Relaxed structures: P63/mmc InGaO3(0001) on R-3m CuAlO2(11-20)

6 cells of InGaO3(0001) on 2 of CuAlO2(11-20), with [11-20] along [2-201]; the film is strained by −1.5% and −1.8% in the plane and +1.6% along its normal. The learned potential PET-MAD placed the film on the substrate, for up to three pairs of terminations. DFT then relaxed up to 6 Å on each side of the interface, with the rest of the substrate held and the rest of the film rigid, and the same atoms of each slab alone.

The interface (26 Al, 26 Cu, 18 Ga, 18 In and 106 O atoms), relaxed in r2SCAN+rVV10:
194
Lattice="-3.2728 5.6484 0 -6.5456 -5.6484 0 0 0 51.2" pbc="T T F"
O -6.728 -3.794 6.805
O -4.725 -1.868 6.8
O -5.091 1.855 6.805
O -3.089 3.781 6.8
Cu -4.908 -0.007 6.862
Cu -3.272 5.642 6.862
Al -6.545 2.819 7.051
Al -1.636 2.819 7.051
Al -5.729 -2.827 8.133
Al -4.092 2.822 8.133
O -7.311 -1.838 8.286
O -2.402 -1.838 8.286
Cu -7.366 -0.002 8.329
Cu -2.457 -0.002 8.329
O -7.417 1.834 8.287
O -2.507 1.834 8.287
O -6.56 -3.784 9.665
Al -3.274 -2.825 9.731
O -4.896 -1.866 9.664
Cu -9.817 -0.001 9.674
Cu -4.908 -0.001 9.674
O -4.924 1.864 9.665
Al -1.637 2.824 9.731
O -3.26 3.783 9.664
Al -5.729 -2.823 11.079
O -7.361 -1.857 11.113
O -2.452 -1.857 11.113
Cu -7.363 -0.001 11.112
Cu -2.454 0 11.112
O -7.367 1.856 11.113
O -2.458 1.856 11.113
Al -4.092 2.825 11.079
O -6.546 -3.786 12.522
Al -3.273 -2.824 12.522
O -4.909 -1.862 12.522
Cu -4.909 0 12.522
Cu 0 0 12.522
O -4.909 1.862 12.522
Al -1.636 2.824 12.522
O -3.273 3.786 12.522
Al -5.727 -2.824 13.939
O -7.364 -1.862 13.939
O -2.455 -1.862 13.939
Cu -7.364 0 13.939
Cu -2.455 0 13.939
O -7.364 1.862 13.939
O -2.455 1.862 13.939
Al -4.091 2.824 13.939
O -6.546 -3.786 15.356
Al -3.273 -2.824 15.356
O -4.909 -1.862 15.356
Cu -4.909 0 15.356
Cu 0 0 15.356
O -4.909 1.862 15.356
Al -1.636 2.824 15.356
O -3.273 3.786 15.356
Al -5.727 -2.824 16.773
O -7.364 -1.862 16.773
O -2.455 -1.862 16.773
Cu -7.364 0 16.773
Cu -2.455 0 16.773
O -7.364 1.862 16.773
O -2.455 1.862 16.773
Al -4.091 2.824 16.773
O -6.546 -3.786 18.19
Al -3.273 -2.824 18.19
O -4.909 -1.862 18.19
Cu -4.909 0 18.19
Cu 0 0 18.19
O -4.909 1.862 18.19
Al -1.636 2.824 18.19
O -3.273 3.786 18.19
Al -5.728 -2.82 19.602
O -2.447 -1.855 19.603
O -7.373 -1.85 19.599
Cu -7.361 0.007 19.603
Cu -2.455 0.006 19.616
O -7.357 1.859 19.614
O -2.46 1.867 19.625
Al -4.094 2.833 19.62
Cu -6.549 -5.624 21.028
O -6.555 -3.754 21.032
Al -8.188 -2.801 21.02
Al -3.272 -2.8 21.029
O -4.904 -1.842 20.963
Cu -4.904 0.017 21.014
O -4.908 1.874 21.059
O -3.272 3.802 21.051
Al -5.705 -2.731 22.439
O -7.372 -1.792 22.426
O -2.429 -1.823 22.419
Cu -2.451 0.035 22.409
Cu -7.361 0.074 22.408
O -7.36 1.928 22.485
O -2.481 1.896 22.516
Al -4.121 2.843 22.492
O -4.904 -1.619 23.638
Cu -9.8 0.011 23.715
O -6.571 -3.808 23.758
Al -8.14 -2.721 23.792
Cu -4.96 0.159 23.778
Al -3.37 -2.636 23.876
O -3.229 3.814 23.923
O -4.96 1.973 24.033
O -2.426 -1.527 25.134
O -4.34 -3.257 25.393
Ga -4.153 3.113 25.444
O -7.82 -2.498 25.498
Ga -6.148 -3.225 25.582
Ga -3.693 -1.787 26.394
O -3.531 2.587 27.123
O -4.715 -0.579 27.366
O -8.152 -0.261 27.421
O -6.302 -3.222 27.478
O -1.636 -0.39 27.533
O -6.49 2.624 27.716
In -8.141 -2.222 28.082
In -6.537 0.58 28.431
In -6.518 -5.109 28.534
In -3.215 0.621 28.471
In -4.844 3.464 28.743
In -4.914 -2.255 28.922
O -1.629 1.668 29.483
O -6.573 -1.246 29.604
O -4.86 1.458 29.562
O -3.151 4.305 29.615
O -4.872 -4.191 29.685
O -3.243 -1.206 29.713
O -6.508 -5.041 31.589
Ga -4.872 -4.102 31.59
O -8.145 -2.217 31.589
O -4.872 -2.217 31.589
Ga -6.508 -1.278 31.59
Ga -3.236 -1.278 31.59
O -6.508 0.607 31.589
O -3.235 0.607 31.589
Ga -4.872 1.546 31.59
Ga -1.599 1.546 31.59
O -4.872 3.432 31.589
Ga -3.236 4.371 31.59
O -4.872 -4.105 33.562
O -6.508 -1.281 33.562
O -3.235 -1.28 33.562
O -4.872 1.544 33.562
O -1.599 1.544 33.562
O -3.235 4.368 33.562
In -6.508 -5.045 34.644
In -8.145 -2.221 34.644
In -4.872 -2.221 34.644
In -6.508 0.603 34.644
In -3.235 0.603 34.644
In -4.872 3.427 34.644
O -6.508 -3.161 35.726
O -8.145 -0.337 35.726
O -4.872 -0.337 35.726
O -1.599 -0.337 35.726
O -6.508 2.487 35.726
O -3.235 2.487 35.726
O -6.508 -5.049 37.698
Ga -6.508 -3.164 37.699
O -8.145 -2.225 37.698
O -4.872 -2.225 37.698
Ga -8.145 -0.34 37.699
Ga -4.872 -0.34 37.699
Ga -1.599 -0.34 37.699
O -6.508 0.599 37.698
O -3.235 0.599 37.698
Ga -6.508 2.484 37.699
Ga -3.235 2.484 37.699
O -4.872 3.423 37.698
O -8.147 -0.336 39.629
O -4.874 -0.336 39.629
O -1.601 -0.336 39.629
O -6.51 -3.165 39.711
O -6.51 2.484 39.711
O -3.237 2.484 39.711
In -6.51 -5.077 40.659
In -6.51 0.572 40.659
In -3.237 0.572 40.659
In -8.146 -2.179 40.839
In -4.873 -2.179 40.839
In -4.873 3.47 40.839
O -6.509 -1.222 41.814
O -3.236 -1.222 41.814
O -3.236 4.427 41.814
O -4.873 -4.16 41.883
O -4.873 1.488 41.883
O -1.6 1.488 41.883
Ga -8.147 1.019 43.646
Ga -4.875 1.019 43.646
Ga -1.602 1.019 43.646
O -6.511 -4.712 44.374
O -6.511 0.936 44.374
O -3.238 0.936 44.374

The strained slab of P63/mmc InGaO3(0001) alone (18 Ga, 18 In and 54 O atoms), relaxed in r2SCAN+rVV10:
90
Lattice="-3.2728 5.6484 0 -6.5456 -5.6484 0 0 0 33.6" pbc="T T F"
O -8.156 -2.502 7.101
O -4.883 -2.503 7.101
O -4.883 3.146 7.101
Ga -6.52 -2.573 7.824
Ga -3.247 -2.572 7.824
Ga -3.247 3.076 7.824
O -6.518 -3.12 9.564
O -8.154 -0.421 9.617
O -4.881 -0.421 9.617
O -1.609 -0.421 9.617
O -6.518 2.528 9.564
O -3.246 2.528 9.564
In -6.518 -5.104 10.598
In -6.518 0.545 10.598
In -3.245 0.545 10.597
In -8.154 -2.208 10.793
In -4.882 -2.208 10.793
In -4.881 3.44 10.793
O -4.881 -4.123 11.732
O -4.881 1.526 11.732
O -1.609 1.526 11.732
O -6.518 -1.294 11.815
O -3.245 -1.294 11.815
O -3.245 4.354 11.815
O -6.517 -5.052 13.744
Ga -4.881 -4.113 13.745
O -8.153 -2.227 13.744
O -4.88 -2.227 13.744
Ga -6.517 -1.288 13.745
Ga -3.244 -1.288 13.745
O -6.517 0.597 13.744
O -3.244 0.597 13.744
Ga -4.881 1.536 13.745
Ga -1.608 1.536 13.745
O -4.88 3.421 13.744
Ga -3.244 4.36 13.745
O -4.88 -4.115 15.717
O -6.517 -1.291 15.717
O -3.244 -1.291 15.717
O -4.88 1.533 15.717
O -1.608 1.533 15.717
O -3.244 4.357 15.717
In -6.517 -5.056 16.799
In -8.153 -2.232 16.799
In -4.88 -2.232 16.799
In -6.517 0.593 16.799
In -3.244 0.593 16.799
In -4.88 3.417 16.799
O -6.517 -3.172 17.881
O -8.153 -0.348 17.881
O -4.881 -0.348 17.881
O -1.608 -0.348 17.881
O -6.517 2.476 17.881
O -3.244 2.476 17.881
O -6.517 -5.06 19.853
Ga -6.517 -3.175 19.853
O -8.153 -2.236 19.853
O -4.88 -2.236 19.853
Ga -8.153 -0.351 19.853
Ga -4.88 -0.351 19.853
Ga -1.608 -0.351 19.853
O -6.517 0.588 19.853
O -3.244 0.588 19.853
Ga -6.517 2.474 19.853
Ga -3.244 2.474 19.853
O -4.88 3.413 19.853
O -8.155 -0.346 21.784
O -4.883 -0.346 21.784
O -1.61 -0.346 21.784
O -6.519 -3.175 21.866
O -6.519 2.473 21.866
O -3.246 2.473 21.866
In -6.519 -5.087 22.814
In -6.519 0.561 22.814
In -3.246 0.561 22.814
In -8.154 -2.19 22.994
In -4.882 -2.19 22.994
In -4.881 3.459 22.994
O -4.882 -4.171 24.037
O -6.518 -1.232 23.969
O -3.245 -1.232 23.969
O -4.882 1.478 24.037
O -1.609 1.478 24.037
O -3.245 4.416 23.969
Ga -8.156 1.008 25.801
Ga -4.883 1.008 25.801
Ga -1.611 1.008 25.801
O -6.52 -4.723 26.529
O -6.52 0.926 26.529
O -3.247 0.926 26.529
